Relaxed structures: LaZn3N3

In LaZn3N3, one Zn atom in 18 (4-fold site) was replaced by Al, Cu or Ga. All runs used one cell of 42 atoms, in which the atoms and the lattice relaxed.

LaZn3N3 (P63/mmc), relaxed in r2SCAN (VASP):
{"group": "P6_3/mmc", "cell": {"a": 3.497, "c": 17.638}, "sites": [["La", "2a", 0, 0, 0], ["N", "2c", "1/3", "2/3", 0.25], ["N", "4f", "1/3", "2/3", 0.5872], ["Zn", "2d", "1/3", "2/3", 0.75], ["Zn", "4f", "1/3", "2/3", 0.1367]]}

LaZn3N3 (P63/mmc), relaxed in PBEsol (VASP):
{"group": "P6_3/mmc", "cell": {"a": 3.477, "c": 17.498}, "sites": [["La", "2a", 0, 0, 0], ["N", "2d", "1/3", "2/3", 0.75], ["N", "4f", "1/3", "2/3", 0.0868], ["Zn", "2c", "1/3", "2/3", 0.25], ["Zn", "4f", "1/3", "2/3", 0.6359]]}

Al substituting for Zn (4-fold site) in LaZn3N3 (P63/mmc), 1 in 18, spin-polarized, relaxed in r2SCAN (VASP):
{"group": "P31m", "cell": {"a": 6.025, "c": 17.705}, "sites": [["Al", "1a", 0, 0, 0.3611], ["La", "3c", 0, 0.6597, 0.5014], ["La", "3c", 0, 0.667, 0.0006], ["N", "1a", 0, 0, 0.2548], ["N", "1a", 0, 0, 0.5853], ["N", "1a", 0, 0, 0.9139], ["N", "2b", "1/3", "2/3", 0.2493], ["N", "2b", "1/3", "2/3", 0.5901], ["N", "2b", "1/3", "2/3", 0.9137], ["N", "3c", 0, 0.3027, 0.4041], ["N", "3c", 0, 0.3321, 0.0888], ["N", "3c", 0, 0.3328, 0.7507], ["Zn", "1a", 0, 0, 0.1391], ["Zn", "1a", 0, 0, 0.7522], ["Zn", "2b", "1/3", "2/3", 0.1366], ["Zn", "2b", "1/3", "2/3", 0.3626], ["Zn", "2b", "1/3", "2/3", 0.7493], ["Zn", "3c", 0, 0.3296, 0.6374], ["Zn", "3c", 0, 0.3355, 0.8638], ["Zn", "3c", 0, 0.3382, 0.2501]]}

Al substituting for Zn (4-fold site) in LaZn3N3 (P63/mmc), 1 in 18, spin-polarized, relaxed in PBEsol (VASP):
{"group": "P31m", "cell": {"a": 5.991, "c": 17.577}, "sites": [["Al", "1a", 0, 0, 0.3615], ["La", "3c", 0, 0.6595, 0.5016], ["La", "3c", 0, 0.6667, 0.0005], ["N", "1a", 0, 0, 0.2541], ["N", "1a", 0, 0, 0.5849], ["N", "1a", 0, 0, 0.9143], ["N", "2b", "1/3", "2/3", 0.2489], ["N", "2b", "1/3", "2/3", 0.5902], ["N", "2b", "1/3", "2/3", 0.9141], ["N", "3c", 0, 0.3049, 0.405], ["N", "3c", 0, 0.3321, 0.0882], ["N", "3c", 0, 0.3329, 0.751], ["Zn", "1a", 0, 0, 0.138], ["Zn", "1a", 0, 0, 0.752], ["Zn", "2b", "1/3", "2/3", 0.1354], ["Zn", "2b", "1/3", "2/3", 0.363], ["Zn", "2b", "1/3", "2/3", 0.7499], ["Zn", "3c", 0, 0.3309, 0.637], ["Zn", "3c", 0, 0.3341, 0.8647], ["Zn", "3c", 0, 0.3382, 0.2494]]}

Cu substituting for Zn (4-fold site) in LaZn3N3 (P63/mmc), 1 in 18, spin-polarized, relaxed in r2SCAN (VASP):
{"group": "P31m", "cell": {"a": 6.042, "c": 17.621}, "sites": [["Cu", "1a", 0, 0, 0.6331], ["La", "3c", 0, 0.3287, 0.5023], ["La", "3c", 0, 0.3334, 0.9998], ["N", "1a", 0, 0, 0.0877], ["N", "1a", 0, 0, 0.4103], ["N", "1a", 0, 0, 0.7495], ["N", "2b", "1/3", "2/3", 0.0878], ["N", "2b", "1/3", "2/3", 0.4132], ["N", "2b", "1/3", "2/3", 0.7493], ["N", "3c", 0, 0.6594, 0.5884], ["N", "3c", 0, 0.6663, 0.2508], ["N", "3c", 0, 0.6665, 0.9127], ["Zn", "1a", 0, 0, 0.2537], ["Zn", "1a", 0, 0, 0.8628], ["Zn", "2b", "1/3", "2/3", 0.2514], ["Zn", "2b", "1/3", "2/3", 0.635], ["Zn", "2b", "1/3", "2/3", 0.8628], ["Zn", "3c", 0, 0.6638, 0.3656], ["Zn", "3c", 0, 0.6677, 0.1368], ["Zn", "3c", 0, 0.6692, 0.7449]]}

Cu substituting for Zn (4-fold site) in LaZn3N3 (P63/mmc), 1 in 18, spin-polarized, relaxed in PBEsol (VASP):
{"group": "P31m", "cell": {"a": 6.005, "c": 17.489}, "sites": [["Cu", "1a", 0, 0, 0.3682], ["La", "3c", 0, 0.6667, 0.0003], ["La", "3c", 0, 0.6711, 0.4976], ["N", "1a", 0, 0, 0.2505], ["N", "1a", 0, 0, 0.5893], ["N", "1a", 0, 0, 0.9127], ["N", "2b", "1/3", "2/3", 0.2504], ["N", "2b", "1/3", "2/3", 0.5865], ["N", "2b", "1/3", "2/3", 0.9126], ["N", "3c", 0, 0.3335, 0.0868], ["N", "3c", 0, 0.3336, 0.7495], ["N", "3c", 0, 0.3391, 0.4114], ["Zn", "1a", 0, 0, 0.1364], ["Zn", "1a", 0, 0, 0.7469], ["Zn", "2b", "1/3", "2/3", 0.1364], ["Zn", "2b", "1/3", "2/3", 0.3653], ["Zn", "2b", "1/3", "2/3", 0.7486], ["Zn", "3c", 0, 0.3301, 0.2552], ["Zn", "3c", 0, 0.3328, 0.8641], ["Zn", "3c", 0, 0.3353, 0.634]]}

Ga substituting for Zn (4-fold site) in LaZn3N3 (P63/mmc), 1 in 18, spin-polarized, relaxed in r2SCAN (VASP):
{"group": "P31m", "cell": {"a": 6.03, "c": 17.724}, "sites": [["Ga", "1a", 0, 0, 0.6372], ["La", "3c", 0, 0.6603, 0.4979], ["La", "3c", 0, 0.6666, 0.9999], ["N", "1a", 0, 0, 0.086], ["N", "1a", 0, 0, 0.4138], ["N", "1a", 0, 0, 0.7471], ["N", "2b", "1/3", "2/3", 0.0863], ["N", "2b", "1/3", "2/3", 0.4093], ["N", "2b", "1/3", "2/3", 0.7509], ["N", "3c", 0, 0.3154, 0.5936], ["N", "3c", 0, 0.3321, 0.9115], ["N", "3c", 0, 0.3328, 0.2492], ["Zn", "1a", 0, 0, 0.2481], ["Zn", "1a", 0, 0, 0.8629], ["Zn", "2b", "1/3", "2/3", 0.251], ["Zn", "2b", "1/3", "2/3", 0.6375], ["Zn", "2b", "1/3", "2/3", 0.8639], ["Zn", "3c", 0, 0.3299, 0.3624], ["Zn", "3c", 0, 0.3352, 0.1364], ["Zn", "3c", 0, 0.3378, 0.7515]]}

Ga substituting for Zn (4-fold site) in LaZn3N3 (P63/mmc), 1 in 18, spin-polarized, relaxed in PBEsol (VASP):
{"group": "P31m", "cell": {"a": 5.997, "c": 17.596}, "sites": [["Ga", "1a", 0, 0, 0.3632], ["La", "3c", 0, 0.6602, 0.5021], ["La", "3c", 0, 0.6663, 0], ["N", "1a", 0, 0, 0.2527], ["N", "1a", 0, 0, 0.5858], ["N", "1a", 0, 0, 0.9143], ["N", "2b", "1/3", "2/3", 0.2489], ["N", "2b", "1/3", "2/3", 0.5904], ["N", "2b", "1/3", "2/3", 0.9139], ["N", "3c", 0, 0.3167, 0.4071], ["N", "3c", 0, 0.332, 0.0881], ["N", "3c", 0, 0.3329, 0.751], ["Zn", "1a", 0, 0, 0.1363], ["Zn", "1a", 0, 0, 0.7519], ["Zn", "2b", "1/3", "2/3", 0.1351], ["Zn", "2b", "1/3", "2/3", 0.363], ["Zn", "2b", "1/3", "2/3", 0.7497], ["Zn", "3c", 0, 0.3306, 0.6372], ["Zn", "3c", 0, 0.3341, 0.8645], ["Zn", "3c", 0, 0.3379, 0.2479]]}
